Relaxed structures from a DFT study of these cases:
- HfCl4 adsorbed on a full inhibitor layer of 1-octanethiol (bound by OctSH → C8H17S* + ½ H2; 6.1 per nm²) on bare Cu(111)
- the reaction HfCl4 → HfCl3* + Cl* at a full inhibitor layer of 1-octanethiol (bound by OctSH → C8H17S* + ½ H2; 6.1 per nm²) on bare Cu(111)
- the reaction [C8H17S]* + HfCl4 → Cl* + [C8H17S]HfCl3 at a full inhibitor layer of 1-octanethiol (bound by OctSH → C8H17S* + ½ H2; 6.1 per nm²) on bare Cu(111)
- HfCl4 adsorbed on a full inhibitor layer of 1-octanethiol (bound by OctSH → C8H17S* + ½ H2; 6.1 per nm²), less one molecule per cell, on bare Cu(111)
- the reaction [C8H17S]* + HfCl4 → Cl* + [C8H17S]HfCl3 at a full inhibitor layer of 1-octanethiol (bound by OctSH → C8H17S* + ½ H2; 6.1 per nm²), less one molecule per cell, on bare Cu(111)

They can include metastable forms and reference structures, such as a clean host or a free molecule. Learned potentials proposed many of the starting structures, and made any amorphous part.

A slab (C72Cu108H153S9), relaxed in r2SCAN+rVV10 with the first 54 atoms held:
342
Lattice="13.0813 0 0 -6.5407 11.3288 0 0 0 32.5" pbc="T T F"
Cu 2.907 0 6
Cu 7.267 0 6
Cu 11.628 0 6
Cu 0.727 1.259 6
Cu 5.087 1.259 6
Cu 9.448 1.259 6
Cu -1.454 2.518 6
Cu 2.907 2.518 6
Cu 7.267 2.518 6
Cu 0.727 3.776 6
Cu 5.087 3.776 6
Cu 9.448 3.776 6
Cu -1.454 5.035 6
Cu 2.907 5.035 6
Cu 7.267 5.035 6
Cu -3.634 6.294 6
Cu 0.727 6.294 6
Cu 5.087 6.294 6
Cu -1.454 7.553 6
Cu 2.907 7.553 6
Cu 7.267 7.553 6
Cu -3.634 8.811 6
Cu 0.727 8.811 6
Cu 5.087 8.811 6
Cu -5.814 10.07 6
Cu -1.453 10.07 6
Cu 2.907 10.07 6
Cu 1.454 0 8.056
Cu 5.814 0 8.056
Cu 10.174 0 8.056
Cu -0.727 1.259 8.056
Cu 3.634 1.259 8.056
Cu 7.994 1.259 8.056
Cu 1.454 2.518 8.056
Cu 5.814 2.518 8.056
Cu 10.174 2.518 8.056
Cu -0.727 3.776 8.056
Cu 3.634 3.776 8.056
Cu 7.994 3.776 8.056
Cu -2.907 5.035 8.056
Cu 1.454 5.035 8.056
Cu 5.814 5.035 8.056
Cu -0.727 6.294 8.056
Cu 3.634 6.294 8.056
Cu 7.994 6.294 8.056
Cu -2.907 7.553 8.056
Cu 1.454 7.553 8.056
Cu 5.814 7.553 8.056
Cu -5.087 8.811 8.056
Cu -0.727 8.811 8.056
Cu 3.634 8.811 8.056
Cu -2.907 10.07 8.056
Cu 1.454 10.07 8.056
Cu 5.814 10.07 8.056
Cu 2.166 1.25 10.131
Cu 6.527 1.25 10.131
Cu 10.887 1.25 10.131
Cu -0.002 2.517 10.092
Cu 4.359 2.517 10.092
Cu 8.719 2.517 10.092
Cu 2.18 3.757 10.09
Cu 6.541 3.757 10.09
Cu 10.901 3.757 10.09
Cu -0.01 5.025 10.129
Cu 4.35 5.025 10.129
Cu 8.711 5.025 10.129
Cu -2.182 6.293 10.089
Cu 2.178 6.293 10.089
Cu 6.539 6.293 10.089
Cu 0 7.533 10.094
Cu 4.36 7.533 10.094
Cu 8.72 7.533 10.094
Cu -2.195 8.801 10.131
Cu 2.165 8.801 10.131
Cu 6.526 8.801 10.131
Cu -4.363 10.067 10.09
Cu -0.003 10.067 10.09
Cu 4.358 10.067 10.09
Cu -2.182 11.311 10.091
Cu 2.179 11.311 10.091
Cu 6.539 11.311 10.091
Cu 0.731 1.255 12.146
Cu 5.092 1.255 12.146
Cu 9.452 1.255 12.146
Cu -1.443 2.561 12.142
Cu 2.918 2.561 12.142
Cu 7.278 2.56 12.142
Cu 0.74 3.727 12.144
Cu 5.101 3.727 12.144
Cu 9.461 3.727 12.143
Cu -1.439 5.028 12.134
Cu 2.921 5.028 12.134
Cu 7.282 5.028 12.134
Cu -3.621 6.327 12.146
Cu 0.74 6.327 12.145
Cu 5.1 6.327 12.145
Cu -1.445 7.493 12.139
Cu 2.916 7.493 12.14
Cu 7.276 7.493 12.139
Cu -3.631 8.802 12.148
Cu 0.729 8.802 12.148
Cu 5.09 8.802 12.148
Cu -5.809 10.113 12.137
Cu -1.448 10.113 12.137
Cu 2.912 10.113 12.136
Cu -3.628 11.272 12.136
Cu 0.732 11.272 12.136
Cu 5.092 11.272 12.137
S 3.556 1.25 13.906
S 7.917 1.251 13.906
S 12.278 1.251 13.906
S 1.438 5.026 13.918
S 5.799 5.025 13.918
S 10.16 5.026 13.918
S -0.816 8.803 13.904
S 3.545 8.803 13.904
S 7.905 8.802 13.904
H -1.088 4.147 15.212
H 3.265 4.136 15.214
H 7.628 4.138 15.213
H -1.093 5.918 15.21
H 3.274 5.908 15.207
H 7.633 5.909 15.208
H 0.994 0.411 15.274
H 5.355 0.407 15.272
H 9.714 0.41 15.275
H 0.936 2.182 15.284
H 5.296 2.178 15.286
H 9.658 2.181 15.283
C -1.72 5.03 15.331
C 2.64 5.025 15.331
C 7.001 5.026 15.331
H -3.446 7.876 15.297
H 0.92 7.887 15.297
H 5.277 7.877 15.296
H -3.392 9.647 15.285
H 5.327 9.648 15.287
H 0.961 9.659 15.286
C 0.331 1.275 15.369
C 4.691 1.271 15.369
C 9.052 1.274 15.37
C -4.054 8.781 15.376
C 0.306 8.788 15.376
C 4.667 8.781 15.376
C -0.485 1.241 16.648
C 3.875 1.233 16.648
C 8.236 1.242 16.648
C -2.469 5.029 16.649
C 1.891 5.033 16.649
C 6.252 5.031 16.649
H -1.213 7.963 16.649
H 3.144 7.962 16.649
H 7.501 7.969 16.649
C -4.882 8.816 16.647
C -0.523 8.816 16.647
C 3.838 8.811 16.647
H -5.505 9.719 16.649
H -1.153 9.713 16.649
H 3.212 9.712 16.65
H 3.256 0.328 16.655
H 7.613 0.339 16.657
H 11.976 0.336 16.657
H -1.185 2.086 16.655
H 3.175 2.077 16.657
H 7.538 2.088 16.656
H 1.225 4.164 16.692
H 5.59 4.158 16.693
H 9.954 4.153 16.691
H -3.13 5.903 16.691
H 1.239 5.914 16.69
H 5.595 5.908 16.689
H 3.469 4.147 17.827
H -0.882 4.156 17.825
H 7.838 4.157 17.826
H -0.887 5.908 17.827
H 3.483 5.898 17.825
H 7.836 5.908 17.826
H 1.083 0.442 17.897
H 5.442 0.431 17.897
H 9.798 0.434 17.898
C 0.377 1.282 17.906
C 4.737 1.272 17.906
C 9.097 1.278 17.906
H 0.994 2.19 17.899
H 5.355 2.179 17.9
H 9.72 2.182 17.898
C -1.545 5.03 17.864
C 2.815 5.028 17.864
C 7.176 5.032 17.864
H -3.413 7.873 17.913
H 0.956 7.887 17.912
H 5.313 7.874 17.911
C -4.032 8.779 17.913
C 0.328 8.787 17.913
C 4.689 8.777 17.913
H -3.328 9.621 17.908
H 1.024 9.635 17.909
H 5.389 9.622 17.909
H 3.29 0.324 19.187
H 7.645 0.341 19.188
H 12.014 0.332 19.188
C -0.45 1.24 19.185
C 3.91 1.231 19.185
C 8.27 1.244 19.185
H -1.158 2.08 19.187
H 3.204 2.072 19.188
H 7.57 2.089 19.187
H 1.373 4.166 19.206
H 5.744 4.154 19.206
H 10.104 4.15 19.204
C -2.317 5.026 19.177
C 2.044 5.035 19.177
C 6.404 5.031 19.177
H -2.984 5.898 19.206
H 1.386 5.914 19.204
H 5.737 5.902 19.204
H -1.206 7.97 19.183
H 3.15 7.968 19.183
H 7.505 7.981 19.183
C -4.869 8.821 19.185
C -0.51 8.819 19.185
C 3.852 8.813 19.185
H -5.487 9.729 19.183
H -1.139 9.719 19.183
H 3.228 9.717 19.184
H 1.1 0.445 20.449
H 5.456 0.428 20.45
H 9.811 0.432 20.45
H 1.01 2.192 20.448
H 5.375 2.175 20.447
H 9.741 2.179 20.447
H -0.766 4.155 20.393
H 3.587 4.152 20.394
H 7.958 4.167 20.394
C -1.432 5.028 20.417
C 2.928 5.03 20.417
C 7.289 5.037 20.417
H -0.773 5.906 20.395
H 3.594 5.903 20.395
H 7.944 5.918 20.395
C 0.392 1.284 20.453
C 4.752 1.27 20.453
C 9.112 1.279 20.453
H -3.416 7.872 20.458
H 0.956 7.89 20.456
H 5.311 7.873 20.457
C -4.035 8.78 20.458
C 0.324 8.788 20.458
C 4.686 8.776 20.458
H -3.327 9.619 20.458
H 1.02 9.637 20.458
H 5.388 9.62 20.458
H 3.299 0.335 21.738
H 12.025 0.339 21.736
H 7.652 0.354 21.737
C -0.433 1.244 21.732
C 3.927 1.236 21.733
C 8.288 1.25 21.733
H -1.135 2.087 21.741
H 3.229 2.083 21.74
H 7.596 2.103 21.742
H 5.839 4.147 21.735
H 10.195 4.146 21.735
H 1.468 4.159 21.735
C -2.227 5.023 21.716
C 2.133 5.032 21.715
C 6.494 5.029 21.716
H -2.896 5.894 21.736
H 1.47 5.907 21.734
H 5.82 5.896 21.734
H -1.197 7.962 21.739
H 3.158 7.961 21.739
H 7.511 7.978 21.739
C -4.866 8.82 21.734
C -0.507 8.815 21.734
C 3.855 8.81 21.734
H -5.487 9.726 21.737
H -1.142 9.711 21.737
H 3.226 9.71 21.736
H -0.688 4.158 22.941
H 3.667 4.161 22.942
H 8.038 4.175 22.942
H -0.7 5.906 22.943
H 3.663 5.908 22.943
H 8.014 5.923 22.943
H 1.118 0.431 22.977
H 5.472 0.418 22.981
H 9.828 0.418 22.977
C 0.419 1.276 22.994
C 4.779 1.268 22.995
C 9.14 1.272 22.995
H 1.046 2.176 22.98
H 5.411 2.163 22.977
H 9.778 2.163 22.98
C -1.356 5.027 22.965
C 3.003 5.033 22.965
C 7.364 5.04 22.965
H -3.396 7.88 22.985
H 0.98 7.899 22.983
H 5.332 7.883 22.986
C -4.019 8.783 22.999
C 0.341 8.791 22.999
C 4.702 8.78 22.999
H -3.316 9.624 22.985
H 1.03 9.644 22.985
H 5.399 9.627 22.983
H 3.343 0.343 24.337
H 12.066 0.341 24.33
H 7.695 0.355 24.332
C -0.398 1.242 24.279
C 3.962 1.244 24.279
C 8.323 1.249 24.279
H -1.07 2.102 24.34
H 3.29 2.105 24.334
H 7.661 2.117 24.34
H 1.556 4.146 24.321
H 5.928 4.137 24.321
H 10.285 4.133 24.322
C -2.16 5.02 24.258
C 2.197 5.03 24.258
C 6.559 5.027 24.258
H -2.815 5.894 24.32
H 1.546 5.907 24.318
H 5.899 5.897 24.32
H -1.147 7.948 24.334
H 3.208 7.953 24.338
H 7.561 7.964 24.336
C -4.839 8.818 24.281
C -0.478 8.811 24.281
C 3.882 8.812 24.281
H -5.447 9.725 24.335
H -1.099 9.71 24.338
H 3.267 9.714 24.334
H -1.508 5.028 25.135
H 2.848 5.035 25.135
H 7.21 5.038 25.135
H 0.246 1.257 25.162
H 4.605 1.264 25.162
H 8.967 1.257 25.162
H -4.199 8.792 25.166
H 0.163 8.792 25.165
H 4.523 8.793 25.165

A slab (C64Cl4Cu108H136HfS8), relaxed in r2SCAN+rVV10 with the first 54 atoms held:
321
Lattice="13.0813 0 0 -6.5407 11.3288 0 0 0 35" pbc="T T F"
Cu 2.907 0 6
Cu 7.267 0 6
Cu 11.628 0 6
Cu 0.727 1.259 6
Cu 5.087 1.259 6
Cu 9.448 1.259 6
Cu -1.454 2.518 6
Cu 2.907 2.518 6
Cu 7.267 2.518 6
Cu 0.727 3.776 6
Cu 5.087 3.776 6
Cu 9.448 3.776 6
Cu -1.454 5.035 6
Cu 2.907 5.035 6
Cu 7.267 5.035 6
Cu -3.634 6.294 6
Cu 0.727 6.294 6
Cu 5.087 6.294 6
Cu -1.454 7.553 6
Cu 2.907 7.553 6
Cu 7.267 7.553 6
Cu -3.634 8.811 6
Cu 0.727 8.811 6
Cu 5.087 8.811 6
Cu -5.814 10.07 6
Cu -1.453 10.07 6
Cu 2.907 10.07 6
Cu 1.454 0 8.055
Cu 5.814 0 8.055
Cu 10.174 0 8.055
Cu -0.727 1.259 8.055
Cu 3.634 1.259 8.055
Cu 7.994 1.259 8.055
Cu 1.454 2.518 8.055
Cu 5.814 2.518 8.055
Cu 10.174 2.518 8.055
Cu -0.727 3.776 8.055
Cu 3.634 3.776 8.055
Cu 7.994 3.776 8.055
Cu -2.907 5.035 8.055
Cu 1.454 5.035 8.055
Cu 5.814 5.035 8.055
Cu -0.727 6.294 8.055
Cu 3.634 6.294 8.055
Cu 7.994 6.294 8.055
Cu -2.907 7.553 8.055
Cu 1.454 7.553 8.055
Cu 5.814 7.553 8.055
Cu -5.087 8.811 8.055
Cu -0.727 8.811 8.055
Cu 3.634 8.811 8.055
Cu -2.907 10.07 8.055
Cu 1.454 10.07 8.055
Cu 5.814 10.07 8.055
Cu 2.167 1.245 10.137
Cu 6.533 1.248 10.137
Cu 10.89 1.245 10.135
Cu -0.002 2.525 10.106
Cu 4.352 2.504 10.072
Cu 8.719 2.523 10.114
Cu 2.17 3.747 10.101
Cu 6.545 3.748 10.095
Cu 10.884 3.746 10.105
Cu -0.001 5.025 10.106
Cu 4.328 5.025 10.079
Cu 8.715 5.025 10.1
Cu -2.199 6.302 10.104
Cu 2.168 6.302 10.099
Cu 6.544 6.3 10.093
Cu -0.001 7.524 10.108
Cu 4.353 7.544 10.074
Cu 8.719 7.526 10.116
Cu -2.191 8.806 10.136
Cu 2.169 8.805 10.136
Cu 6.533 8.803 10.137
Cu -4.357 10.066 10.095
Cu 0.001 10.063 10.093
Cu 4.364 10.065 10.101
Cu -2.175 11.312 10.101
Cu 2.185 11.314 10.094
Cu 6.543 11.316 10.095
Cu 0.736 1.272 12.147
Cu 5.089 1.288 12.149
Cu 9.449 1.278 12.147
Cu 2.928 2.57 12.149
Cu 5.084 3.802 12.089
Cu -1.444 5.026 12.066
Cu 2.918 5.027 12.108
Cu 7.222 5.027 12.1
Cu 5.084 6.25 12.089
Cu 2.927 7.482 12.147
Cu -3.635 8.777 12.149
Cu 0.735 8.786 12.147
Cu -5.808 10.117 12.133
Cu -1.446 10.119 12.143
Cu 2.916 10.117 12.146
Cu -3.625 11.265 12.149
Cu 0.733 11.268 12.132
Cu 5.096 11.263 12.142
Cu -1.452 2.583 12.158
Cu 7.236 2.597 12.188
Cu 0.751 3.761 12.196
Cu 9.45 3.778 12.199
Cu 0.751 6.294 12.199
Cu 9.45 6.275 12.201
Cu -1.455 7.468 12.155
Cu 7.234 7.454 12.185
Cu 5.088 8.766 12.151
S 3.564 1.243 13.91
S 7.923 1.238 13.893
S 12.28 1.243 13.894
S -0.805 8.801 13.89
S 3.549 8.805 13.908
S 7.904 8.808 13.892
S 1.171 5.026 14.07
S 9.283 5.027 14.094
H 3.34 4.147 14.714
H 3.327 5.923 14.728
H -1.656 4.133 14.797
H -1.648 5.902 14.798
C 2.765 5.029 15.014
C -2.234 5.02 15.075
H 0.999 0.381 15.239
H 5.367 0.358 15.238
H 9.682 2.22 15.201
H -3.424 7.819 15.203
H 9.704 0.448 15.296
C 9.063 1.332 15.349
H 5.335 2.125 15.287
H 0.936 2.155 15.276
H 0.919 7.886 15.287
H 5.305 7.901 15.292
H -3.401 9.591 15.304
H 0.978 9.66 15.257
H 5.347 9.668 15.255
C 0.337 1.243 15.353
C 4.716 1.228 15.359
C -4.043 8.707 15.351
C 0.317 8.796 15.361
C 4.69 8.801 15.365
C 2.494 5.015 16.508
H 11.984 0.295 16.639
C -0.466 1.192 16.637
C 3.918 1.18 16.647
C 8.268 1.395 16.639
H 7.655 2.305 16.639
C -2.546 5.02 16.559
H 7.626 7.728 16.63
C -4.847 8.64 16.635
C -0.499 8.841 16.638
C 3.882 8.845 16.647
H -1.137 9.733 16.634
H 3.251 9.742 16.647
H 3.291 0.281 16.653
H 7.568 0.551 16.675
H -1.154 2.044 16.669
H 3.227 2.031 16.677
H -1.182 7.984 16.662
H 3.193 7.992 16.671
H 7.53 9.481 16.667
H 1.895 4.133 16.766
H 9.919 4.147 16.805
H -3.157 5.898 16.805
H 1.885 5.886 16.781
H 4.395 4.144 17.029
H 4.387 5.895 17.038
H -0.666 4.144 17.138
H -0.663 5.888 17.14
C 3.79 5.016 17.311
C -1.276 5.017 17.401
H 9.864 2.202 17.85
H 1.094 0.332 17.854
H 5.5 0.354 17.86
H 9.765 0.456 17.875
C 0.418 1.197 17.88
C 4.801 1.199 17.89
C 9.154 1.368 17.882
H 1.065 2.083 17.867
H 5.424 2.102 17.886
H -3.259 7.838 17.86
H 5.386 7.934 17.895
H 1.027 7.959 17.88
C -3.971 8.671 17.885
C 0.373 8.841 17.888
C 4.754 8.831 17.897
H -3.362 9.584 17.882
H 1.044 9.711 17.868
H 5.445 9.683 17.874
C 3.552 5.007 18.814
C -1.546 5.015 18.898
H 2.953 4.127 19.084
H 2.94 5.875 19.091
H 3.38 0.231 19.185
H 12.014 0.318 19.167
H 7.637 0.6 19.197
C 3.991 1.144 19.178
C -0.385 1.178 19.174
C 8.352 1.433 19.175
H 3.277 1.976 19.19
H -1.028 2.066 19.213
H 7.745 2.348 19.18
H -2.151 4.137 19.162
H -2.159 5.888 19.162
H 7.692 7.692 19.175
H -1.074 7.96 19.212
H 3.229 8.034 19.184
C -4.782 8.607 19.173
C -0.44 8.855 19.176
C 3.934 8.875 19.178
H 7.584 9.44 19.189
H -1.13 9.708 19.162
H 3.312 9.78 19.182
H 5.447 4.142 19.354
H 5.435 5.894 19.357
H 0.342 4.149 19.451
H 0.332 5.901 19.452
C 4.838 5.013 19.629
C -0.268 5.021 19.723
H 1.133 0.242 20.381
H 5.552 0.356 20.432
H 9.833 0.486 20.419
C 0.481 1.126 20.424
C 4.843 1.194 20.437
C 9.211 1.39 20.433
H 1.157 1.991 20.434
H 5.459 2.102 20.426
H 9.912 2.235 20.428
H -3.231 7.806 20.436
H 5.404 7.932 20.435
H 1.106 8.063 20.444
C -3.931 8.651 20.436
C 4.778 8.834 20.442
C 0.418 8.918 20.431
H -3.308 9.555 20.424
H 5.478 9.678 20.441
H 1.057 9.811 20.393
C 4.59 5.009 21.13
C -0.514 5.019 21.224
H 3.99 4.129 21.396
H 3.978 5.881 21.398
H -1.112 4.139 21.494
H -1.128 5.888 21.493
H 3.413 0.248 21.74
H 12.079 0.24 21.709
H 7.667 0.599 21.705
C -0.321 1.1 21.717
C 4.027 1.158 21.72
C 8.393 1.422 21.716
H 3.314 1.992 21.722
H 7.796 2.343 21.743
H 6.474 4.146 21.699
H 6.463 5.896 21.699
H 7.728 7.703 21.741
H 3.254 8.017 21.722
C -4.755 8.623 21.715
C -0.391 8.931 21.72
C 3.955 8.861 21.721
H 7.601 9.447 21.7
H -1.086 9.78 21.71
H 3.329 9.763 21.737
H -0.968 1.985 21.761
H 1.379 4.161 21.769
H 1.363 5.911 21.766
H -1.024 8.035 21.761
C 0.769 5.031 22.044
C 5.862 5.017 21.965
H 1.199 0.173 22.923
H 5.526 2.112 22.92
H 5.461 7.928 22.93
H 1.11 9.882 22.931
H 5.574 0.37 22.979
H 9.811 0.404 22.974
C 0.546 1.053 22.967
C 4.887 1.223 22.973
C 9.232 1.335 22.984
H 1.216 1.92 22.97
H 9.971 2.144 22.982
H -3.177 7.905 22.984
H 1.155 8.136 22.979
C -3.92 8.71 22.985
C 4.812 8.81 22.977
C 0.47 8.992 22.974
H -3.346 9.644 22.979
H 5.49 9.67 22.981
C 0.518 5.032 23.546
C 5.584 5.017 23.461
Cl 9.614 5.022 23.584
H -0.044 4.144 23.847
H 5.012 4.133 23.755
H -0.06 5.912 23.843
H 5 5.893 23.753
H 6.507 5.023 24.043
H 1.453 5.042 24.112
H 12.175 0.151 24.311
H 7.666 0.593 24.294
C -0.265 1.035 24.254
C 4.08 1.245 24.263
C 8.396 1.406 24.255
H -0.918 1.909 24.313
H 3.416 2.113 24.296
H 7.833 2.344 24.301
H 7.767 7.689 24.299
H 3.347 7.911 24.301
H -0.983 8.113 24.315
C -4.759 8.633 24.254
C 4.003 8.786 24.266
C -0.345 8.998 24.258
H 7.585 9.44 24.291
H -1.001 9.871 24.312
H 3.453 0.353 24.353
H 3.367 9.672 24.35
H 0.377 1.04 25.138
H 4.728 1.287 25.141
H 4.65 8.753 25.145
H 0.295 9.003 25.143
H 9.017 1.336 25.15
H -4.141 8.708 25.151
Hf 9.763 5.003 25.888
Cl 10.941 3.168 26.619
Cl -2.21 6.874 26.636
Cl 7.649 4.958 26.796
